Relaxed structures: La3Pt3InSn2

In La3Pt3InSn2, a fraction x of the Sn atoms was replaced by Ga. Every composition used one cell of 9 atoms with 2 of these sites, and the atoms and the lattice relaxed.

La3Pt3InSn2 (Amm2), relaxed in PBEsol (our DFT code):
{"group": "Amm2", "cell": {"a": 4.178, "b": 13.114, "c": 7.589}, "sites": [["In", "2b", 0.5, 0, 0.3368], ["La", "2a", 0, 0, 0.002], ["La", "4d", 0, 0.2073, 0.3762], ["Pt", "2a", 0, 0, 0.5896], ["Pt", "4e", 0.5, 0.1669, 0.0846], ["Sn", "4e", 0.5, 0.124, 0.7073]]}

La3Pt3InSn2 (Amm2), relaxed in BEEF-vdW (VASP):
{"group": "Amm2", "cell": {"a": 4.238, "b": 13.452, "c": 7.777}, "sites": [["In", "2b", 0.5, 0, 0.3362], ["La", "2a", 0, 0, 0.9994], ["La", "4d", 0, 0.2066, 0.3778], ["Pt", "2a", 0, 0, 0.589], ["Pt", "4e", 0.5, 0.1665, 0.0853], ["Sn", "4e", 0.5, 0.124, 0.7071]]}

La3Pt3InSn2 (Amm2), relaxed in r2SCAN+SOC (our DFT code):
{"group": "Amm2", "cell": {"a": 4.21, "b": 13.263, "c": 7.674}, "sites": [["In", "2b", 0.5, 0, 0.3377], ["La", "2a", 0, 0, 0.0023], ["La", "4d", 0, 0.2073, 0.376], ["Pt", "2a", 0, 0, 0.59], ["Pt", "4e", 0.5, 0.1668, 0.0849], ["Sn", "4e", 0.5, 0.1233, 0.7064]]}

La3Pt3InSn2 (Amm2), relaxed in HSE06 (our DFT code):
{"group": "Amm2", "cell": {"a": 4.197, "b": 13.248, "c": 7.671}, "sites": [["In", "2b", 0.5, 0, 0.3375], ["La", "2a", 0, 0, 0.0019], ["La", "4d", 0, 0.2074, 0.3761], ["Pt", "2a", 0, 0, 0.5909], ["Pt", "4e", 0.5, 0.1672, 0.0845], ["Sn", "4e", 0.5, 0.1233, 0.7066]]}

La3Pt3InSn2 (Amm2), relaxed in HSE12s (our DFT code):
{"group": "Amm2", "cell": {"a": 4.203, "b": 13.248, "c": 7.672}, "sites": [["In", "2b", 0.5, 0, 0.3381], ["La", "2a", 0, 0, 0.0019], ["La", "4d", 0, 0.2075, 0.3761], ["Pt", "2a", 0, 0, 0.5912], ["Pt", "4e", 0.5, 0.1672, 0.0845], ["Sn", "4e", 0.5, 0.123, 0.7062]]}

La3Pt3InGaSn (Pm), relaxed in PBEsol (our DFT code):
{"group": "Pm", "cell": {"a": 7.431, "b": 4.17, "c": 7.485, "beta": 119.57}, "sites": [["Ga", "1b", 0.8286, 0.5, 0.5836], ["In", "1b", 0.3414, 0.5, 0.3426], ["La", "1a", 0.0006, 0, 0.9983], ["La", "1a", 0.1581, 0, 0.5852], ["La", "1a", 0.5878, 0, 0.173], ["Pt", "1a", 0.6067, 0, 0.5874], ["Pt", "1b", 0.244, 0.5, 0.913], ["Pt", "1b", 0.9146, 0.5, 0.257], ["Sn", "1b", 0.5831, 0.5, 0.8247]]}

La3Pt3InGaSn (Pm), relaxed in BEEF-vdW (VASP):
{"group": "Pm", "cell": {"a": 7.655, "b": 4.205, "c": 7.715, "beta": 119.71}, "sites": [["Ga", "1b", 0.8301, 0.5, 0.5833], ["In", "1b", 0.3398, 0.5, 0.3422], ["La", "1a", 0.1611, 0, 0.5863], ["La", "1a", 0.5876, 0, 0.1749], ["La", "1a", 0.9968, 0, 0.9955], ["Pt", "1a", 0.6094, 0, 0.5859], ["Pt", "1b", 0.2434, 0.5, 0.9148], ["Pt", "1b", 0.9149, 0.5, 0.2575], ["Sn", "1b", 0.5818, 0.5, 0.8244]]}

La3Pt3InGaSn (Pm), relaxed in r2SCAN+SOC (our DFT code):
{"group": "Pm", "cell": {"a": 7.525, "b": 4.194, "c": 7.577, "beta": 119.56}, "sites": [["Ga", "1b", 0.8253, 0.5, 0.5834], ["In", "1b", 0.3425, 0.5, 0.3443], ["La", "1a", 0.0007, 0, 0.9978], ["La", "1a", 0.1569, 0, 0.5853], ["La", "1a", 0.5884, 0, 0.1733], ["Pt", "1a", 0.6069, 0, 0.5873], ["Pt", "1b", 0.2458, 0.5, 0.9139], ["Pt", "1b", 0.9157, 0.5, 0.2568], ["Sn", "1b", 0.5827, 0.5, 0.8228]]}

La3Pt3InGaSn (Pm), relaxed in HSE06 (our DFT code):
{"group": "Pm", "cell": {"a": 7.532, "b": 4.187, "c": 7.57, "beta": 119.59}, "sites": [["Ga", "1b", 0.8258, 0.5, 0.5835], ["In", "1b", 0.3423, 0.5, 0.3434], ["La", "1a", 0.0008, 0, 0.9977], ["La", "1a", 0.1578, 0, 0.5853], ["La", "1a", 0.5887, 0, 0.1731], ["Pt", "1a", 0.6047, 0, 0.5886], ["Pt", "1b", 0.2461, 0.5, 0.9132], ["Pt", "1b", 0.9153, 0.5, 0.2561], ["Sn", "1b", 0.5834, 0.5, 0.824]]}

La3Pt3InGaSn (Pm), relaxed in HSE12s (our DFT code):
{"group": "Pm", "cell": {"a": 7.529, "b": 4.195, "c": 7.572, "beta": 119.57}, "sites": [["Ga", "1b", 0.8248, 0.5, 0.5833], ["In", "1b", 0.3429, 0.5, 0.3439], ["La", "1a", 0.0007, 0, 0.9977], ["La", "1a", 0.1581, 0, 0.5855], ["La", "1a", 0.5888, 0, 0.1729], ["Pt", "1a", 0.6044, 0, 0.5887], ["Pt", "1b", 0.2466, 0.5, 0.9136], ["Pt", "1b", 0.9152, 0.5, 0.2558], ["Sn", "1b", 0.5833, 0.5, 0.8233]]}

La3Pt3InGa2 (Amm2), relaxed in r2SCAN (our DFT code):
{"group": "Amm2", "cell": {"a": 4.167, "b": 12.816, "c": 7.583}, "sites": [["Ga", "4e", 0.5, 0.1171, 0.6994], ["In", "2b", 0.5, 0, 0.3484], ["La", "2a", 0, 0, 0.9948], ["La", "4d", 0, 0.213, 0.376], ["Pt", "2a", 0, 0, 0.6019], ["Pt", "4e", 0.5, 0.1696, 0.0844]]}

La3Pt3InGa2 (Amm2), relaxed in PBEsol (our DFT code):
{"group": "Amm2", "cell": {"a": 4.172, "b": 12.596, "c": 7.438}, "sites": [["Ga", "4e", 0.5, 0.1184, 0.703], ["In", "2b", 0.5, 0, 0.3476], ["La", "2a", 0, 0, 0.9955], ["La", "4d", 0, 0.2119, 0.3757], ["Pt", "2a", 0, 0, 0.6014], ["Pt", "4e", 0.5, 0.1698, 0.0814]]}

La3Pt3InGa2 (Amm2), relaxed in BEEF-vdW (VASP):
{"group": "Amm2", "cell": {"a": 4.162, "b": 13.066, "c": 7.708}, "sites": [["Ga", "4e", 0.5, 0.1199, 0.7029], ["In", "2b", 0.5, 0, 0.3449], ["La", "2a", 0, 0, 0.9924], ["La", "4d", 0, 0.2112, 0.3769], ["Pt", "2a", 0, 0, 0.6027], ["Pt", "4e", 0.5, 0.1693, 0.0827]]}

La3Pt3InGa2 (Amm2), relaxed in r2SCAN+SOC (our DFT code):
{"group": "Amm2", "cell": {"a": 4.15, "b": 12.82, "c": 7.593}, "sites": [["Ga", "4e", 0.5, 0.1175, 0.6992], ["In", "2b", 0.5, 0, 0.3472], ["La", "2a", 0, 0, 0.9949], ["La", "4d", 0, 0.2131, 0.3761], ["Pt", "2a", 0, 0, 0.6018], ["Pt", "4e", 0.5, 0.1699, 0.0851]]}
